Relaxed structures: I4/mmm In(110) on Fd-3m C(100)

5 cells of In(110) on 9 of C(100), with [1-13] along [011]; the film is strained by +2.1% and +1.1% in the plane and −2.8% along its normal. The learned potential PET-MAD placed the film on the substrate, for up to three pairs of terminations. DFT then relaxed up to 6 Å on each side of the interface, with the rest of the substrate held and the rest of the film rigid, and the same atoms of each slab alone.

The interface (C144H18In25), relaxed in r2SCAN+rVV10:
187
Lattice="7.5494 0 0 0 7.5494 0 0 0 38.4" pbc="T T F"
H 2.271 1.26 6.65
H 4.787 1.26 6.65
H 7.304 1.26 6.65
H 2.271 3.776 6.65
H 4.787 3.776 6.65
H 7.304 3.776 6.65
H 2.271 6.293 6.65
H 4.787 6.293 6.65
H 7.304 6.293 6.65
H 1.154 1.255 7.415
H 3.671 1.255 7.415
H 6.187 1.255 7.415
H 1.154 3.772 7.415
H 3.671 3.772 7.415
H 6.187 3.772 7.415
H 1.154 6.288 7.415
H 3.671 6.288 7.415
H 6.187 6.288 7.415
C 0.148 1.259 7.667
C 2.665 1.259 7.667
C 5.181 1.259 7.667
C 0.148 3.775 7.667
C 2.665 3.775 7.667
C 5.181 3.775 7.667
C 0.148 6.292 7.667
C 2.665 6.292 7.667
C 5.181 6.292 7.667
C 2.511 0.001 8.502
C 5.028 0.001 8.502
C 7.544 0.001 8.502
C 2.511 2.517 8.502
C 5.028 2.517 8.502
C 7.544 2.517 8.502
C 2.511 5.034 8.502
C 5.028 5.034 8.502
C 7.544 5.034 8.502
C 1.256 0 9.401
C 3.773 0 9.401
C 6.289 0 9.401
C 1.256 2.517 9.401
C 3.773 2.517 9.401
C 6.289 2.517 9.401
C 1.256 5.033 9.401
C 3.773 5.033 9.401
C 6.289 5.033 9.401
C 1.259 1.258 10.284
C 3.775 1.258 10.284
C 6.292 1.258 10.284
C 1.259 3.775 10.284
C 3.775 3.775 10.284
C 6.292 3.775 10.284
C 1.259 6.291 10.284
C 3.775 6.291 10.284
C 6.292 6.291 10.284
C 0 1.258 11.172
C 2.516 1.258 11.172
C 5.033 1.258 11.172
C 0 3.774 11.172
C 2.516 3.774 11.172
C 5.033 3.774 11.172
C 0 6.291 11.172
C 2.516 6.291 11.172
C 5.033 6.291 11.172
C 0 0 12.058
C 2.517 0 12.058
C 5.033 0 12.058
C 0 2.517 12.058
C 2.517 2.517 12.058
C 5.033 2.517 12.058
C 0 5.033 12.058
C 2.517 5.033 12.058
C 5.033 5.033 12.058
C 1.258 0 12.948
C 3.775 0 12.948
C 6.291 0 12.948
C 1.258 2.517 12.948
C 3.775 2.517 12.948
C 6.291 2.517 12.948
C 1.258 5.033 12.948
C 3.775 5.033 12.948
C 6.291 5.033 12.948
C 1.258 1.258 13.838
C 3.775 1.258 13.838
C 6.291 1.258 13.838
C 1.258 3.775 13.838
C 3.775 3.775 13.838
C 6.291 3.775 13.838
C 1.258 6.291 13.838
C 3.775 6.291 13.838
C 6.291 6.291 13.838
C 0 1.258 14.727
C 2.517 1.258 14.727
C 5.033 1.258 14.727
C 0 3.775 14.727
C 2.517 3.775 14.727
C 5.033 3.775 14.727
C 0 6.291 14.727
C 2.517 6.291 14.727
C 5.033 6.291 14.727
C 0 0 15.617
C 2.517 0 15.617
C 5.033 0 15.617
C 0 2.517 15.617
C 2.517 2.517 15.617
C 5.033 2.517 15.617
C 0 5.033 15.617
C 2.517 5.033 15.617
C 5.033 5.033 15.617
C 1.258 0 16.507
C 3.775 0 16.507
C 6.291 0 16.507
C 1.258 2.517 16.507
C 3.775 2.517 16.507
C 6.291 2.517 16.507
C 1.258 5.033 16.507
C 3.775 5.033 16.507
C 6.291 5.033 16.507
C 1.259 1.249 17.41
C 3.77 1.267 17.394
C 6.292 1.26 17.377
C 1.261 3.775 17.413
C 3.764 3.774 17.398
C 6.296 3.775 17.386
C 1.265 6.3 17.41
C 3.768 6.282 17.395
C 6.293 6.289 17.379
C 5.037 1.273 18.245
C 5.036 6.273 18.245
C 7.542 1.233 18.284
C 2.519 1.262 18.327
C 2.518 3.776 18.337
C 5.026 3.775 18.252
C 7.547 3.777 18.29
C 2.521 6.292 18.332
C 7.547 6.318 18.282
C 7.522 2.453 19.145
C 5.042 2.564 19.138
C 5.045 4.981 19.139
C 7.53 5.101 19.149
C 5.046 7.549 19.056
C 2.552 0.003 19.233
C 7.512 0.002 19.217
C 2.524 2.516 19.242
C 2.517 5.035 19.249
C 3.891 0.003 20.024
C 6.281 2.513 20.041
C 6.286 5.033 20.038
C 1.205 2.495 20.112
C 3.818 2.534 20.136
C 3.826 5.015 20.132
C 1.205 5.064 20.123
C 6.205 7.546 20.054
C 1.249 0.008 20.176
C 4.237 1.25 20.838
C 0.771 3.775 20.848
C 6.718 3.773 20.843
C 4.254 6.293 20.849
C 5.849 6.281 20.842
C 5.852 1.261 20.853
C 1.209 1.274 20.97
C 3.82 3.776 21.008
C 1.244 6.295 21.014
In 3.074 7.341 22.505
In 2.136 3.796 22.588
In 7.303 1.43 22.699
In 5.355 3.704 22.668
In 7.25 6.064 22.655
In 3.976 2.108 24.825
In 5.439 6.963 24.792
In 0.015 3.643 24.921
In 1.255 0.28 25.138
In 3.035 5.069 25.095
In 6.801 1.098 27.464
In 2.271 2.607 27.464
In 5.291 4.117 27.464
In 0.761 5.627 27.464
In 3.781 7.137 27.464
In 1.517 0.335 29.736
In 4.536 1.845 29.736
In 0.007 3.355 29.736
In 3.026 4.865 29.736
In 6.046 6.375 29.736
In 6.801 1.096 32.03
In 2.272 2.606 32.03
In 5.291 4.115 32.03
In 0.762 5.625 32.03
In 3.782 7.135 32.03

The strained slab of I4/mmm In(110) alone (In25), relaxed in r2SCAN+rVV10:
25
Lattice="7.5494 0 0 0 7.5494 0 0 0 22.4" pbc="T T F"
In 6.463 1.326 6.438
In 1.933 2.835 6.438
In 4.953 4.345 6.438
In 0.424 5.855 6.438
In 3.443 7.365 6.438
In 1.179 0.57 8.831
In 4.198 2.08 8.831
In 7.218 3.59 8.831
In 2.688 5.1 8.831
In 5.708 6.609 8.831
In 6.463 1.325 11.2
In 1.934 2.835 11.2
In 4.954 4.345 11.2
In 0.424 5.854 11.2
In 3.444 7.364 11.2
In 1.18 0.563 13.472
In 4.199 2.072 13.472
In 7.219 3.582 13.472
In 2.689 5.092 13.472
In 5.709 6.602 13.472
In 6.464 1.323 15.765
In 1.935 2.833 15.765
In 4.955 4.343 15.765
In 0.425 5.853 15.765
In 3.445 7.362 15.765
